Relaxed structures from a DFT study of the reaction aniline → NHPh* + H* (dissociative adsorption) on bare Co(0001)

They can include metastable forms and reference structures, such as a clean host or a free molecule. Learned potentials proposed many of the starting structures, and made any amorphous part.

A slab (C6Co64H7N, net moment 114.2 μB), relaxed in r2SCAN+rVV10 with the first 32 atoms held:
78
Lattice="9.8533 0 0 -4.9267 8.5332 0 0 0 25" pbc="T T F"
Co 0 1.422 6
Co 2.463 1.422 6
Co 4.927 1.422 6
Co 7.39 1.422 6
Co -1.232 3.555 6
Co 1.232 3.555 6
Co 3.695 3.555 6
Co 6.158 3.555 6
Co -2.463 5.689 6
Co 0 5.689 6
Co 2.463 5.689 6
Co 4.927 5.689 6
Co -3.695 7.822 6
Co -1.232 7.822 6
Co 1.232 7.822 6
Co 3.695 7.822 6
Co 1.232 0.711 8.001
Co 3.695 0.711 8.001
Co 6.158 0.711 8.001
Co 8.622 0.711 8.001
Co 0 2.844 8.001
Co 2.463 2.844 8.001
Co 4.927 2.844 8.001
Co 7.39 2.844 8.001
Co -1.232 4.978 8.001
Co 1.232 4.978 8.001
Co 3.695 4.978 8.001
Co 6.158 4.978 8.001
Co -2.463 7.111 8.001
Co 0 7.111 8.001
Co 2.463 7.111 8.001
Co 4.927 7.111 8.001
Co -0.003 1.432 10.043
Co 2.462 1.431 10.049
Co 7.383 1.431 10.05
Co -0.004 5.696 10.039
Co -1.232 7.824 10.038
Co 1.224 7.825 10.038
Co 4.922 1.448 10.074
Co -1.24 3.554 10.058
Co 1.233 3.553 10.057
Co 3.71 3.566 10.108
Co 6.136 3.566 10.108
Co -2.487 5.679 10.063
Co 2.479 5.678 10.062
Co -3.716 7.819 10.067
Co 3.708 7.819 10.065
Co 4.923 5.695 10.155
Co -2.44 7.124 11.941
Co 2.433 7.124 11.937
Co 1.236 0.732 11.954
Co 3.686 0.685 11.96
Co 6.16 0.685 11.959
Co 8.612 0.733 11.952
Co -0.002 2.846 11.976
Co 2.434 2.828 12.016
Co 7.413 2.829 12.015
Co -1.206 4.988 11.954
Co 1.2 4.987 11.954
Co -0.004 7.114 11.989
Co 4.924 2.791 12.111
Co 3.627 4.984 12.101
Co 6.222 4.984 12.102
Co 4.922 7.182 12.108
C 3.706 3.545 14.036
C 6.167 3.554 14.033
C 4.939 2.821 14.13
C 3.686 4.979 14.152
C 6.177 4.989 14.151
C 4.929 5.674 14.159
H 2.783 3.014 14.279
H 7.094 3.029 14.274
N 4.922 7.079 14.252
H 4.943 1.798 14.487
H -2.788 5.492 14.519
H 2.794 5.476 14.518
H -4.091 7.491 14.639
H 4.08 7.483 14.641

A slab (C6Co64H7N, net moment 114.2 μB), relaxed in r2SCAN+rVV10 with the first 32 atoms held:
78
Lattice="9.8533 0 0 -4.9267 8.5332 0 0 0 25" pbc="T T F"
Co 0 1.422 6
Co 2.463 1.422 6
Co 4.927 1.422 6
Co 7.39 1.422 6
Co -1.232 3.555 6
Co 1.232 3.555 6
Co 3.695 3.555 6
Co 6.158 3.555 6
Co -2.463 5.689 6
Co 0 5.689 6
Co 2.463 5.689 6
Co 4.927 5.689 6
Co -3.695 7.822 6
Co -1.232 7.822 6
Co 1.232 7.822 6
Co 3.695 7.822 6
Co 1.232 0.711 8.001
Co 3.695 0.711 8.001
Co 6.158 0.711 8.001
Co 8.622 0.711 8.001
Co 0 2.844 8.001
Co 2.463 2.844 8.001
Co 4.927 2.844 8.001
Co 7.39 2.844 8.001
Co -1.232 4.978 8.001
Co 1.232 4.978 8.001
Co 3.695 4.978 8.001
Co 6.158 4.978 8.001
Co -2.463 7.111 8.001
Co 0 7.111 8.001
Co 2.463 7.111 8.001
Co 4.927 7.111 8.001
Co 7.385 1.428 10.042
Co -0.009 5.685 10.037
Co 2.459 5.69 10.045
Co 4.928 5.686 10.036
Co 1.228 7.824 10.039
Co 3.691 7.824 10.04
Co 0.006 1.421 10.068
Co 2.457 1.433 10.134
Co 4.91 1.423 10.068
Co -1.233 3.549 10.054
Co 1.236 3.549 10.079
Co 6.15 3.549 10.055
Co 3.682 3.55 10.079
Co -2.468 5.708 10.073
Co -3.679 7.834 10.1
Co -1.256 7.835 10.098
Co 0.033 7.093 11.945
Co 4.89 7.095 11.949
Co 6.182 0.701 11.953
Co 8.586 0.698 11.951
Co -0.005 2.846 12.005
Co 4.924 2.849 12.005
Co 7.385 2.844 11.979
Co -1.226 4.953 11.96
Co 1.228 5.011 11.96
Co 3.696 5.014 11.959
Co 6.146 4.955 11.962
Co 2.46 7.112 11.979
Co 1.165 0.699 12.074
Co 3.751 0.698 12.067
Co 2.463 2.907 12.105
Co -2.463 7.053 12.092
C 1.202 2.144 14.048
C 1.206 0.711 14.145
C 3.692 0.746 14.14
C 3.656 2.181 14.053
C 2.419 2.887 14.144
C 2.459 0.038 14.159
N -2.449 7.166 14.24
H 0.267 2.659 14.276
H 4.576 2.719 14.285
H 0.316 0.193 14.484
H 4.595 0.254 14.485
H 2.403 3.921 14.469
H -3.282 6.745 14.632
H -1.6 6.767 14.62

A slab (C6Co64H7N, net moment 114.2 μB), relaxed in r2SCAN+rVV10 with the first 32 atoms held:
78
Lattice="9.8533 0 0 -4.9267 8.5332 0 0 0 25" pbc="T T F"
Co 0 1.422 6
Co 2.463 1.422 6
Co 4.927 1.422 6
Co 7.39 1.422 6
Co -1.232 3.555 6
Co 1.232 3.555 6
Co 3.695 3.555 6
Co 6.158 3.555 6
Co -2.463 5.689 6
Co 0 5.689 6
Co 2.463 5.689 6
Co 4.927 5.689 6
Co -3.695 7.822 6
Co -1.232 7.822 6
Co 1.232 7.822 6
Co 3.695 7.822 6
Co 1.232 0.711 8.001
Co 3.695 0.711 8.001
Co 6.158 0.711 8.001
Co 8.622 0.711 8.001
Co 0 2.844 8.001
Co 2.463 2.844 8.001
Co 4.927 2.844 8.001
Co 7.39 2.844 8.001
Co -1.232 4.978 8.001
Co 1.232 4.978 8.001
Co 3.695 4.978 8.001
Co 6.158 4.978 8.001
Co -2.463 7.111 8.001
Co 0 7.111 8.001
Co 2.463 7.111 8.001
Co 4.927 7.111 8.001
Co 7.385 1.428 10.042
Co -0.01 5.686 10.037
Co 2.459 5.69 10.045
Co 4.928 5.686 10.036
Co 1.228 7.824 10.04
Co 3.691 7.824 10.04
Co 0.007 1.421 10.068
Co 2.458 1.433 10.134
Co 4.91 1.422 10.068
Co -1.233 3.549 10.054
Co 1.236 3.549 10.079
Co 6.15 3.55 10.055
Co 3.682 3.55 10.079
Co -2.468 5.708 10.073
Co -3.679 7.834 10.1
Co -1.256 7.835 10.099
Co 0.032 7.094 11.946
Co 4.889 7.094 11.949
Co 6.183 0.7 11.952
Co 8.587 0.699 11.952
Co -0.005 2.847 12.004
Co 4.925 2.849 12.005
Co 7.386 2.844 11.979
Co -1.226 4.954 11.96
Co 1.227 5.012 11.959
Co 3.695 5.013 11.96
Co 6.145 4.955 11.962
Co 2.46 7.112 11.979
Co 1.165 0.699 12.073
Co 3.752 0.699 12.069
Co 2.462 2.907 12.105
Co -2.465 7.053 12.091
C 1.209 0.717 14.145
C 3.694 0.735 14.143
C 1.215 2.15 14.05
C 3.668 2.169 14.053
C 2.437 2.884 14.145
C 2.457 0.036 14.158
N -2.459 7.164 14.238
H 0.283 2.672 14.279
H 4.593 2.703 14.283
H 0.315 0.204 14.484
H 4.595 0.236 14.484
H 2.428 3.918 14.469
H -3.296 6.746 14.625
H -1.614 6.76 14.623

A slab (C6Co64H7N, net moment 114.2 μB), relaxed in r2SCAN+rVV10 with the first 32 atoms held:
78
Lattice="9.8533 0 0 -4.9267 8.5332 0 0 0 25" pbc="T T F"
Co 0 1.422 6
Co 2.463 1.422 6
Co 4.927 1.422 6
Co 7.39 1.422 6
Co -1.232 3.556 6
Co 1.232 3.556 6
Co 3.695 3.556 6
Co 6.158 3.556 6
Co -2.463 5.689 6
Co 0 5.689 6
Co 2.463 5.689 6
Co 4.927 5.689 6
Co -3.695 7.822 6
Co -1.232 7.822 6
Co 1.232 7.822 6
Co 3.695 7.822 6
Co 1.232 0.711 8.001
Co 3.695 0.711 8.001
Co 6.158 0.711 8.001
Co 8.622 0.711 8.001
Co 0 2.844 8.001
Co 2.463 2.844 8.001
Co 4.927 2.844 8.001
Co 7.39 2.844 8.001
Co -1.232 4.978 8.001
Co 1.232 4.978 8.001
Co 3.695 4.978 8.001
Co 6.158 4.978 8.001
Co -2.463 7.111 8.001
Co 0 7.111 8.001
Co 2.463 7.111 8.001
Co 4.927 7.111 8.001
Co -0.006 1.427 10.038
Co -1.234 3.554 10.038
Co 1.224 3.555 10.039
Co 6.15 3.552 10.049
Co 4.917 5.687 10.043
Co 3.684 7.824 10.05
Co 2.481 1.414 10.062
Co 4.925 1.404 10.107
Co 7.366 1.413 10.074
Co 3.698 3.555 10.057
Co -2.471 5.709 10.067
Co -0.003 5.714 10.064
Co 2.461 5.697 10.058
Co -3.685 7.812 10.066
Co 1.211 7.836 10.108
Co -1.239 7.822 10.155
Co 1.206 0.731 11.937
Co -1.231 4.951 11.941
Co 8.644 0.723 11.959
Co -0.004 2.846 11.988
Co 2.439 2.867 11.953
Co 4.927 2.877 12.017
Co 7.408 2.864 11.96
Co 1.235 4.95 11.955
Co 3.693 4.979 11.976
Co 6.142 4.963 11.954
Co 2.489 7.098 12.015
Co 4.903 7.108 11.952
Co 6.203 0.74 12.11
Co 3.656 0.768 12.1
Co -2.526 7.079 12.108
Co 0.026 7.051 12.102
C 4.933 1.425 14.034
C 1.234 7.825 14.032
C 6.179 0.722 14.128
C 3.683 0.722 14.15
C -0.001 7.095 14.152
C -1.22 7.831 14.159
H 4.929 2.489 14.28
N -2.439 7.131 14.253
H 2.154 7.287 14.274
H 2.804 1.243 14.515
H 7.066 1.232 14.486
H 0.01 6.075 14.522
H -2.374 6.197 14.636
H -3.21 7.657 14.643

A slab (C6Co64H7N, net moment 114.7 μB), relaxed in r2SCAN+rVV10 with the first 32 atoms held:
78
Lattice="9.8533 0 0 -4.9267 8.5332 0 0 0 25" pbc="T T F"
Co 0 1.422 6
Co 2.463 1.422 6
Co 4.927 1.422 6
Co 7.39 1.422 6
Co -1.232 3.555 6
Co 1.232 3.555 6
Co 3.695 3.555 6
Co 6.158 3.555 6
Co -2.463 5.689 6
Co 0 5.689 6
Co 2.463 5.689 6
Co 4.927 5.689 6
Co -3.695 7.822 6
Co -1.232 7.822 6
Co 1.232 7.822 6
Co 3.695 7.822 6
Co 1.232 0.711 8.001
Co 3.695 0.711 8.001
Co 6.158 0.711 8.001
Co 8.622 0.711 8.001
Co 0 2.844 8.001
Co 2.463 2.844 8.001
Co 4.927 2.844 8.001
Co 7.39 2.844 8.001
Co -1.232 4.978 8.001
Co 1.232 4.978 8.001
Co 3.695 4.978 8.001
Co 6.158 4.978 8.001
Co -2.463 7.111 8.001
Co 0 7.111 8.001
Co 2.463 7.111 8.001
Co 4.927 7.111 8.001
Co -0.003 1.424 10.048
Co 7.386 1.429 10.042
Co 1.229 3.55 10.049
Co -1.236 7.825 10.045
Co 1.221 7.816 10.024
Co 3.687 7.826 10.048
Co 2.453 1.434 10.062
Co 4.908 1.445 10.068
Co -1.248 3.572 10.092
Co 3.703 3.569 10.113
Co 6.139 3.56 10.09
Co -2.456 5.687 10.088
Co -0.026 5.678 10.064
Co 2.473 5.677 10.072
Co 4.907 5.677 10.085
Co -3.71 7.814 10.061
Co 6.149 0.676 11.935
Co 1.202 4.981 11.95
Co 1.225 0.717 12.007
Co 3.683 0.69 11.989
Co 8.631 0.715 11.959
Co -0.005 2.836 11.958
Co 7.397 2.786 12.001
Co 2.441 2.856 12.002
Co 6.155 5.013 12.013
Co 0.02 7.11 11.954
Co 2.438 7.122 11.953
Co 4.887 7.147 11.991
Co -2.462 7.167 12.007
Co 4.931 2.774 12.102
Co -1.218 4.978 12.148
Co 3.647 5.008 12.159
H 2.457 0.038 13.043
N -2.356 5.463 13.734
C 6.18 3.428 13.917
C 6.266 4.868 13.984
C 4.927 2.766 14.129
H 7.108 2.881 14.134
C 3.724 3.547 14.109
C 5.04 5.628 14.058
H -2.308 6.399 14.141
C 3.781 4.971 14.22
H 5.109 6.693 14.29
H 2.79 3.051 14.373
H 4.905 1.751 14.506
H 2.93 5.516 14.606

A slab (C6Co64H7N, net moment 114.4 μB), relaxed in r2SCAN+rVV10 with the first 32 atoms held:
78
Lattice="9.8533 0 0 -4.9267 8.5332 0 0 0 25" pbc="T T F"
Co 0 1.422 6
Co 2.463 1.422 6
Co 4.927 1.422 6
Co 7.39 1.422 6
Co -1.232 3.556 6
Co 1.232 3.556 6
Co 3.695 3.556 6
Co 6.158 3.556 6
Co -2.463 5.689 6
Co 0 5.689 6
Co 2.463 5.689 6
Co 4.927 5.689 6
Co -3.695 7.822 6
Co -1.232 7.822 6
Co 1.232 7.822 6
Co 3.695 7.822 6
Co 1.232 0.711 8.001
Co 3.695 0.711 8.001
Co 6.158 0.711 8.001
Co 8.622 0.711 8.001
Co 0 2.844 8.001
Co 2.463 2.844 8.001
Co 4.927 2.844 8.001
Co 7.39 2.844 8.001
Co -1.232 4.978 8.001
Co 1.232 4.978 8.001
Co 3.695 4.978 8.001
Co 6.158 4.978 8.001
Co -2.463 7.111 8.001
Co 0 7.111 8.001
Co 2.463 7.111 8.001
Co 4.927 7.111 8.001
Co -0.003 1.421 10.041
Co 2.461 1.43 10.025
Co -1.247 3.551 10.042
Co 1.224 3.555 10.05
Co -0.007 5.705 10.047
Co 2.451 5.693 10.033
Co 4.923 5.692 10.047
Co 3.7 7.82 10.044
Co 4.947 1.435 10.118
Co 7.381 1.411 10.076
Co 3.703 3.556 10.069
Co 6.144 3.559 10.075
Co -2.467 5.709 10.081
Co -3.684 7.816 10.079
Co -1.257 7.822 10.113
Co 1.205 7.847 10.077
Co 1.233 0.711 11.948
Co -1.223 4.924 11.942
Co 3.671 5.024 11.948
Co 2.461 7.117 11.944
Co 8.655 0.687 11.959
Co 3.646 0.766 11.968
Co -0.003 2.838 11.968
Co 7.365 2.83 11.977
Co 2.464 2.863 11.973
Co 1.232 4.978 11.955
Co 6.151 4.988 11.989
Co -0.037 7.057 12.039
Co 4.935 7.118 12.009
Co 6.211 0.697 12.135
Co 4.906 2.918 12.115
Co -2.471 7.068 12.243
H 6.038 6.333 13.077
N -1.108 7.287 13.738
C 4.338 0.042 13.944
C 3.438 1.151 14.01
C 3.971 2.493 14.1
C 5.756 0.261 14.153
C 6.262 1.579 14.208
C 5.369 2.712 14.179
H 2.419 0.956 14.331
H 3.3 3.286 14.419
H -0.805 6.59 14.41
H 7.28 1.738 14.549
H 5.737 3.667 14.536
H 1.436 7.958 14.484
